Relaxed structures: amorphous Zr40La38Ba15Ge7 oxide

A learned potential made each cell by melting and quenching, and DFT then relaxed it at 0 K.

A cell of the glass, with its volume free (Ba6Ge3La14O63Zr15), relaxed in r2SCAN+rVV10:
101
Lattice="11.6657 0 0 0 11.6657 0 0 0 11.6657" pbc="T T T"
Zr 1.006 8.034 0.331
Ba 3.554 4.427 0.476
Zr 9.478 7.573 0.461
O 7.297 6.775 0.608
O 6.968 10.44 0.635
O 4.574 8.895 0.672
O 9.713 5.449 0.876
O 2.617 1.702 1.144
La 3.375 11.112 1.062
La 6.832 0.916 1.153
Zr 7.79 4.8 1.158
O 0.455 3.594 1.275
Zr 6.674 8.647 1.307
O 0.074 0.672 1.434
O 1.549 9.663 1.432
O 1.853 6.538 1.588
Zr 10.01 1.771 1.694
Zr 0.066 5.509 1.734
O 8.152 2.894 1.754
O 11.113 7.666 1.785
O 8.675 8.643 1.905
O 8.867 0.261 2.14
O 4.575 6.032 2.422
O 5.207 11.389 2.523
La 11.449 10.268 2.89
O 7.572 5.381 3.046
La 1.373 2.38 3.125
O 6.186 8.424 3.244
O 10.554 2.314 3.522
O 2.906 4.097 3.674
O 0.286 5.39 3.704
Zr 5.829 6.266 3.802
La 2.558 6.773 3.848
O 0.944 0.242 4.12
Zr 6.225 10.632 4.143
Ba 8.888 7.592 4.269
O 1.401 8.952 4.396
Ba 7.956 3.159 4.499
O 5.485 4.198 4.665
O 6.88 0.71 4.932
Ge 3.856 3.521 5.017
O 10.527 9.632 5.095
O 4.56 6.786 5.247
O 3.833 1.773 5.328
O 7.475 9.552 5.27
O 4.814 10.734 5.507
O 1.029 3.14 5.602
La 2.423 10.948 5.584
La 11.07 1.555 5.766
Zr 0.131 4.966 5.802
O 7.222 5.926 5.835
O 10.004 3.931 5.897
O 1.452 6.598 5.956
O 10.517 6.77 6.074
Zr 0.256 8.366 6.064
Zr 5.554 0.943 6.558
O 3.606 4.341 6.587
Zr 5.632 5.05 6.791
La 8.889 10.529 6.793
Ba 5.528 8.643 6.942
O 6.057 2.827 7.048
O 1.046 0.317 7.075
O 1.875 9.191 7.171
O 9.639 0.998 7.447
La 9.088 5.349 7.478
O 6.768 11.561 7.743
O 10.951 9.045 7.838
O 0.185 4.838 7.915
Ba 2.121 2.636 7.964
O 4.938 6.418 8.042
O 4.026 0.481 8.091
O 7.948 8.597 8.102
O 6.992 4.928 8.404
Ba 2.419 6.46 8.357
La 0.96 10.524 8.912
O 9.183 3.205 9.063
Zr 9.593 8.55 9.279
O 9.367 10.724 9.32
La 6.762 2.872 9.432
Zr 9.701 1.193 9.516
O 5.22 8.832 9.628
O 0.028 0.837 9.733
O 9.419 6.511 9.666
Ge 4.007 0.932 9.817
O 4.316 2.651 9.841
La 6.537 6.604 9.91
La 6.987 10.535 9.923
La 10.996 4.463 10.186
O 2.441 0.337 10.446
O 1.443 3.358 10.387
O 2.341 8.681 10.433
O 7.882 1.094 10.578
O 4.164 6.513 10.731
Ge 4.038 8.252 10.797
O 8.133 8.592 10.831
O 5.109 0.196 10.971
O 10.939 8.696 10.978
O 10.452 2.302 11.344
O 6.526 4.325 11.318
O 0.364 6.195 11.273
Zr 0.947 1.754 11.432

A cell of the glass, with its volume free (Ba5Ge2La14O60Zr15), relaxed in r2SCAN+rVV10:
96
Lattice="11.5423 0 0 0 11.5423 0 0 0 11.5423" pbc="T T T"
Zr 8.072 7.192 0.076
La 4.866 7.646 0.149
Zr 0.143 2.746 0.191
Ba 4.419 3.737 0.258
O 4.318 1.119 0.411
O 6.4 5.799 0.366
O 2.653 6.814 0.441
Zr 1.902 8.808 0.42
O 9.793 3.605 0.491
O 10.609 1.034 0.555
La 8.346 1.617 0.671
O 10.298 6.619 0.75
O 6.96 11.219 0.8
O 6.959 8.549 1.161
Zr 4.924 10.947 1.241
O 1.568 1.499 1.272
O 6.784 3.179 1.528
O 3.691 9.271 1.528
O 0.52 4.173 1.682
O 9.813 9.79 1.906
Zr 10.095 4.922 2.041
O 8.322 6.165 2.115
O 0.927 8.622 2.107
La 0.126 11.13 2.09
Zr 6.693 4.969 2.322
Zr 7.873 10.095 2.403
La 1.935 6.107 2.524
Ge 2.552 1.678 2.724
O 4.705 5.497 2.705
O 3.712 2.968 2.803
O 3.415 0.16 2.998
O 8.48 0.461 3.051
O 5.823 10.478 3.075
O 11.283 5.961 3.455
La 10.475 8.17 3.529
O 9.349 4.049 3.663
O 1.25 1.85 3.943
O 8.314 9.1 4.087
Ba 6.177 1.253 4.167
O 6.371 4.033 4.216
La 3.824 9.382 4.151
Zr 4.316 4.234 4.44
O 2.375 7.551 4.439
O 11.53 10.3 4.41
O 2.333 4.817 4.539
La 0.119 3.91 4.817
La 9.682 0.087 5.267
O 9.985 2.307 5.661
O 4.192 2.483 5.723
La 8.153 4.053 5.766
O 2.635 10.418 5.836
O 10.435 8.348 5.885
O 5.225 8.687 5.919
O 4.418 5.474 6.024
O 7.497 11.267 6.016
La 2.061 1.032 6.067
Zr 2.548 6.375 6.087
La 7.418 8.73 6.138
Zr 0.666 9.448 6.336
O 0.715 5.681 6.595
O 7.968 6.338 6.59
O 0.768 2.861 6.914
O 6.868 2.411 7.092
O 2.259 8.21 7.089
O 0.265 11.241 7.063
La 10.178 6.567 7.51
O 9.698 4.19 7.594
Zr 4.868 2.377 7.709
O 9.429 0.717 7.766
Zr 10.529 2.413 7.774
Zr 7.415 0.428 7.967
Ba 4.309 9.85 8.024
O 2.928 1.657 8.218
Ba 5.754 6.022 8.235
O 0.039 8.565 8.191
O 2.958 6.077 8.306
O 7.07 9.937 8.351
O 5.403 0.643 8.508
La 1.899 3.982 8.71
O 4.634 3.818 9.018
Zr 1.689 7.554 8.969
O 11.385 2.408 9.638
O 0.428 5.82 9.6
Ba 10.625 10.603 9.766
O 9.325 6.632 9.852
O 7.997 0.298 10.003
O 2.955 8.675 9.977
O 6.607 7.775 10.124
La 2.684 0.81 10.481
Zr 7.133 9.97 10.471
Ge 10.881 6.738 10.663
O 0.35 8.176 10.701
O 2.091 3.078 10.806
O 8.831 9.055 10.917
O 5.096 10.043 10.924
O 1.329 10.688 11.453

A cell of the glass, with its volume free (Ba6Ge3La14O63Zr15), relaxed in r2SCAN+rVV10:
101
Lattice="11.6611 0 0 0 11.6611 0 0 0 11.6611" pbc="T T T"
O 8.19 4.214 0.02
La 4.334 1.501 0.25
O 1.808 2.259 0.394
La 3.627 5.459 0.474
O 1.953 7.334 0.931
La 7.264 6.21 1.076
La 5.059 9.071 1.114
Ba 9.132 9.164 1.411
Ba 0.494 11.586 1.36
O 5.377 11.354 1.457
La 7.924 2.189 1.634
La 10.807 5.064 1.68
O 4.126 3.609 1.815
O 5.03 6.714 1.799
O 8.768 0.18 1.998
O 2.997 0.917 2.167
Zr 2.051 2.742 2.409
O 11.328 7.291 2.409
O 1.44 4.718 2.501
Ge 1.299 7.876 2.478
O 6.983 9.004 2.701
O 6.842 4.45 2.84
O 1.12 9.582 2.798
O 9.032 6.053 2.87
O 5.882 1.763 3.145
O 0.312 1.944 3.056
O 9.529 3.385 3.227
O 3.992 9.654 3.198
Zr 4.43 0 3.28
Zr 5.177 3.557 3.629
O 2.261 7.405 3.885
La 7.701 10.947 3.957
O 3.146 2.947 4.193
Zr 8.333 4.709 4.331
Ba 5.402 7.652 4.328
O 9.65 9.766 4.303
La 10.413 7.647 4.638
Zr 2.333 9.657 4.613
O 2.716 11.578 4.601
Zr 10.685 2.242 4.679
La 2.063 5.152 4.812
O 5.571 11.367 4.95
O 4.518 5.173 5.017
O 9.087 1.005 5.29
O 6.743 3.729 5.407
O 8.43 6.471 5.382
O 0.502 3.459 5.491
O 0.067 0.876 5.812
O 0.097 6.184 5.791
O 0.748 9.295 5.783
O 9.614 3.757 5.927
O 3.727 9.083 6.039
La 2.189 1.68 6.055
O 6.906 9.323 6.097
La 10.493 10.712 6.331
Zr 5.443 4.683 6.807
Zr 5.178 10.453 6.79
Zr 7.928 7.818 6.907
O 9.85 8.411 6.96
O 3.897 3.165 7.086
Zr 11.207 4.67 7.085
La 8.139 2.153 7.218
O 6.463 6.372 7.23
O 3.689 0.237 7.275
O 1.59 4.937 7.441
Ba 1.932 7.569 7.461
O 6.319 0.485 7.733
O 6.204 3.209 8.139
O 4.165 5.689 8.229
Zr 4.745 1.616 8.411
O 10.322 5.932 8.473
O 9.206 0.447 8.597
O 5.191 9.485 8.555
O 11.358 10.336 8.571
O 11.152 3.482 8.831
Zr 2.928 4.172 8.752
O 2.128 2.158 8.869
O 7.949 8.156 8.88
O 8.351 3.793 9.082
Ba 2.188 11.025 9.209
La 5.723 7.361 9.412
La 10.246 8.102 9.418
Ge 10.43 11.399 9.634
O 1.093 8.174 9.842
O 4.481 0.373 9.962
O 4.5 3.174 10.011
Ba 7.021 10.861 9.99
Zr 9.808 4.668 10.115
Zr 6.652 3.671 10.248
Zr 0.748 2.732 10.372
O 1.908 4.536 10.429
O 11.619 0.756 10.45
O 3.784 7.664 10.787
O 9.714 10.267 10.786
O 5.829 5.407 10.945
Ge 2.219 8.383 11.14
O 6.683 1.942 11.268
O 9.869 6.404 11.267
O 10.916 3.63 11.497
O 6.824 8.288 11.495
O 2.408 10.031 11.648

A cell of the glass, with its volume free (Ba5Ge3La14O62Zr15), relaxed in r2SCAN+rVV10:
99
Lattice="11.6067 0 0 0 11.6067 0 0 0 11.6067" pbc="T T T"
O 4.708 3.577 0.081
O 0.454 8.193 0.156
O 9.642 0.339 0.264
O 6.105 0.853 0.276
La 7.028 3.093 0.311
O 3.582 7.589 0.424
La 0.134 10.696 0.503
Zr 7.302 6.735 0.573
O 2.118 0.758 0.661
Zr 4.027 5.433 0.726
O 9.039 7.797 0.991
O 2.006 5.529 1.098
O 4.286 10.672 1.308
O 9.206 2.922 1.417
O 7.472 5.084 1.803
Ba 1.128 3.129 1.885
O 7.67 10.863 1.945
Ge 2.926 0.04 2.047
Zr 9.281 1.013 2.174
Zr 5.817 0.307 2.316
O 11.285 0.976 2.341
O 10.986 4.931 2.378
O 6.722 7.849 2.353
O 10.447 9.791 2.364
O 4.521 6.032 2.51
Zr 8.554 9.123 2.493
La 4.164 8.521 2.623
O 7.022 1.864 2.729
Ba 0.137 7.343 2.658
O 1.878 10.408 2.696
O 3.964 1.267 2.789
Zr 9.193 4.528 2.871
O 2.393 7.602 3.962
O 5.55 10.821 4.003
O 9.279 0.206 4.06
O 8.873 6.188 4.088
La 11.556 11.17 4.212
O 2.162 3.536 4.275
Zr 6.882 6.801 4.28
O 8.218 8.76 4.386
O 8.974 3.279 4.462
La 3.508 5.529 4.511
O 5.048 7.725 4.649
O 5.874 5.044 4.663
La 6.6 2.956 4.865
O 0.01 8.975 4.91
O 2.104 0.641 5.021
Ge 1.618 2.289 5.358
O 11.482 2.142 5.476
La 7.691 10.95 5.508
Zr 1.575 8.087 5.859
O 0.362 6.527 6.007
La 9.796 7.603 6.021
La 4.187 11.358 5.973
O 7.01 7.071 6.318
O 6.02 1.182 6.373
Zr 9.717 2.844 6.383
O 3.197 6.654 6.519
Zr 4.913 7.903 6.67
O 3.226 9.292 6.694
O 5.874 9.724 6.746
O 9.042 9.685 6.817
O 7.655 3.379 6.874
O 2.306 2.746 6.962
O 8.934 1.149 7.063
O 0.72 8.991 7.622
O 10.141 4.233 7.7
Ba 1.215 5.148 7.863
O 2.71 0.162 8.05
Zr 7.031 1.719 8.215
Ge 1.823 1.663 8.346
O 5.396 4.49 8.298
La 7.566 5.288 8.311
O 9.069 7.185 8.255
Ba 10.604 11.049 8.304
La 7.503 8.977 8.391
O 0.121 1.813 8.562
O 5.571 7.442 8.565
Zr 2.265 9.662 8.717
O 7.357 11.46 8.88
O 5.265 1.881 9.301
O 2.638 7.826 9.52
Zr 4.271 3.735 9.639
O 2.6 2.475 9.693
O 7.903 2.898 9.708
O 4.242 9.912 9.737
O 9.417 9.604 10.024
O 1.186 10.666 10.02
O 0.197 5.792 10.147
Ba 10.375 3.417 10.221
O 3.144 5.32 10.263
Zr 4.731 7.997 10.324
La 10.083 7.439 10.395
La 4.014 0.427 10.636
O 8.378 5.747 10.717
O 6.621 8.595 10.98
Zr 1.697 6.775 11.052
La 7.758 10.826 11.086
O 5.608 6.145 11.204

A cell of the glass, with its volume free (Ba6Ge2La14O61Zr15), relaxed in r2SCAN+rVV10:
98
Lattice="11.49 0 0 0 11.49 0 0 0 11.49" pbc="T T T"
O 10.765 1.482 0.102
Zr 9.555 9.13 0.094
O 1.777 3.825 0.203
O 7.571 8.509 0.292
O 8.287 5.748 0.401
Zr 3.6 10.688 0.408
O 8.537 2.588 0.49
O 4.915 3.108 0.52
La 1.508 8.13 0.679
O 10.661 7.425 0.794
O 10.67 4.271 1.122
O 4.141 8.8 1.063
Ge 3.73 2.001 1.237
Ge 10.17 2.567 1.466
La 6.974 4.055 1.505
Ba 7.25 0.263 1.682
O 2.43 6.013 1.706
O 4.581 0.533 1.867
La 6.064 7.742 1.929
O 9.409 10.212 1.855
O 2.191 10.327 1.929
La 0.042 11.326 1.96
Zr 1.212 4.226 2.119
Zr 9.767 6.039 2.07
O 0.272 2.34 2.497
O 3.001 2.783 2.594
O 9.281 1.73 2.803
O 5.796 5.509 2.905
O 8.442 7.337 2.908
O 0.016 5.893 3.049
O 6.449 9.746 3.136
O 8.8 4.473 3.249
La 4.164 10.218 3.64
O 6.61 2.716 3.664
O 11.306 10.026 3.903
La 8.902 9.428 4.026
O 1.917 4.386 4.124
La 2.249 6.687 4.089
La 4.55 3.855 4.242
Zr 8.484 2.609 4.535
O 4.251 7.998 4.457
La 7.544 6.077 4.783
O 8.261 0.327 4.979
Ba 1.438 1.895 5.054
O 4.913 0.083 5.433
O 2.417 10.536 5.376
O 10.258 2.167 5.638
O 0.929 7.682 5.64
Ba 10.963 5.131 5.651
O 9.372 7.184 5.662
Zr 0.502 9.659 5.781
O 8.507 4.3 5.953
O 5.636 5.416 6.003
O 6.739 8.079 6.088
O 3.782 3.07 6.249
O 3.133 6 6.175
O 9.938 9.927 6.179
Zr 6.721 0.371 6.338
Zr 4.871 7.439 6.348
O 0.332 0.111 6.656
Zr 9.879 0.471 6.732
O 7.396 2.163 6.669
Zr 3.649 10.932 6.997
O 3.821 8.976 7.414
Zr 4.264 4.603 7.489
La 8.737 8.302 7.503
O 8.043 10.898 7.637
Zr 7.794 3.991 7.86
La 1.733 6.979 7.911
O 0.578 9.064 7.912
O 5.486 11.3 7.982
O 0.367 5.206 8.08
O 2.609 0.537 8.262
O 4.449 6.582 8.287
O 5.915 3.879 8.466
O 8.066 5.897 8.634
O 10.348 0.849 8.718
O 9.191 3.295 9.124
O 3.154 4.091 9.094
O 6.736 8.615 9.141
La 0.712 10.798 9.251
Ba 1.043 2.829 9.417
Ba 4.692 1.834 9.497
Zr 6.978 10.687 9.485
O 7.148 1.249 9.828
La 4.423 8.365 9.801
O 9.378 7.923 9.861
Zr 9.081 1.538 10.212
Ba 10.449 5.508 10.15
O 2.291 7.027 10.336
Zr 7.47 6.97 10.37
O 2.568 9.823 10.438
O 8.729 10.848 10.573
O 5.343 10.673 10.739
O 5.612 6.585 11.118
La 3.543 5.179 11.179
O 2.84 1.158 11.436
O 11.451 9.944 11.419

A cell of the glass, with its volume free (Ba5Ge3La14O60Zr14), relaxed in r2SCAN+rVV10:
96
Lattice="11.376 0 0 0 11.376 0 0 0 11.376" pbc="T T T"
La 5.626 6.387 0.077
O 4.447 10.738 0.154
O 9.374 9.468 0.516
O 1.081 10.751 0.475
O 9.73 0.693 0.611
Ge 0.95 4.49 0.576
O 7.244 10.963 0.666
O 7.033 4.516 0.768
Ba 4.488 3.423 1.249
Zr 8.069 1.671 1.36
O 9.74 6.307 1.387
Ge 5.522 11.234 1.439
Zr 7.688 8.956 1.526
La 2.722 9.373 1.521
O 6.06 1.51 1.908
O 4.359 5.906 1.904
O 0.614 8.365 1.881
O 7.058 7.048 2.008
O 9.073 3.271 2.091
Zr 8.23 5.221 2.239
La 10.655 10.619 2.225
O 0.249 1.721 2.325
O 0.727 4.552 2.341
O 5.966 9.764 2.443
O 4.016 11.313 2.661
O 8.655 0.546 3.047
O 8.998 8.803 3.172
Zr 10.731 3.204 3.424
La 11.345 6.842 3.404
La 2.295 1.433 3.547
La 5.319 6.68 3.728
O 1.249 10.532 3.714
O 7.084 4.911 3.968
O 9.827 5.086 3.952
O 3.701 8.678 3.981
O 3.777 3.267 4.104
Zr 4.926 10.274 4.329
O 6.471 8.69 4.775
O 6.462 0.22 4.936
O 9.226 2.684 4.932
O 0.808 2.937 4.863
Zr 8.582 0.692 5.058
Zr 8.404 8.488 5.08
O 3.638 0.653 5.228
Ge 0.347 10.245 5.205
O 10.618 0.239 5.256
O 1.389 6.485 5.283
O 10.845 8.717 5.278
La 5.487 2.468 5.408
La 2.459 4.503 5.71
Zr 8.502 4.62 5.665
O 4.192 6.192 5.737
O 8.59 6.703 5.984
O 8.457 10.193 6.097
La 2.939 8.159 6.193
O 4.659 9.951 6.433
O 1.527 10.382 6.508
O 6.85 4.025 6.711
O 7.788 1.239 6.884
Zr 6.652 10.665 7.047
Zr 3.243 0.332 7.233
Ba 10.876 2.153 7.198
O 9.722 4.361 7.245
O 4.159 3.591 7.311
O 5.165 0.887 7.45
Ba 11.007 6.556 7.351
La 5.411 5.745 7.683
O 6.738 8.683 7.831
O 2.066 1.793 8.191
O 1.914 5.055 8.322
O 3.844 7.53 8.271
O 3.054 10.456 8.723
La 6.491 2.141 8.851
Ba 0.535 10.208 8.924
Zr 3.117 3.425 9.105
O 6.969 11.109 9.073
O 0.99 7.788 9.189
Zr 7.966 7.938 9.237
O 9.346 9.476 9.282
O 10.272 0.777 9.424
O 6.92 6.137 9.365
O 9.58 6.747 9.502
La 4.837 9.481 9.613
Zr 2.586 6.666 9.672
O 4.13 5.199 9.844
O 4.593 2.491 10.024
Ba 8.85 4.4 10.003
Zr 8.721 11.137 10.334
O 7.866 1.871 10.681
O 6.936 8.414 10.932
O 3.615 7.953 11.01
O 10.957 3.77 11.139
La 0.395 1.504 11.175
La 10.863 7.676 11.217
O 2.181 3.326 11.313
O 1.363 6.065 11.341
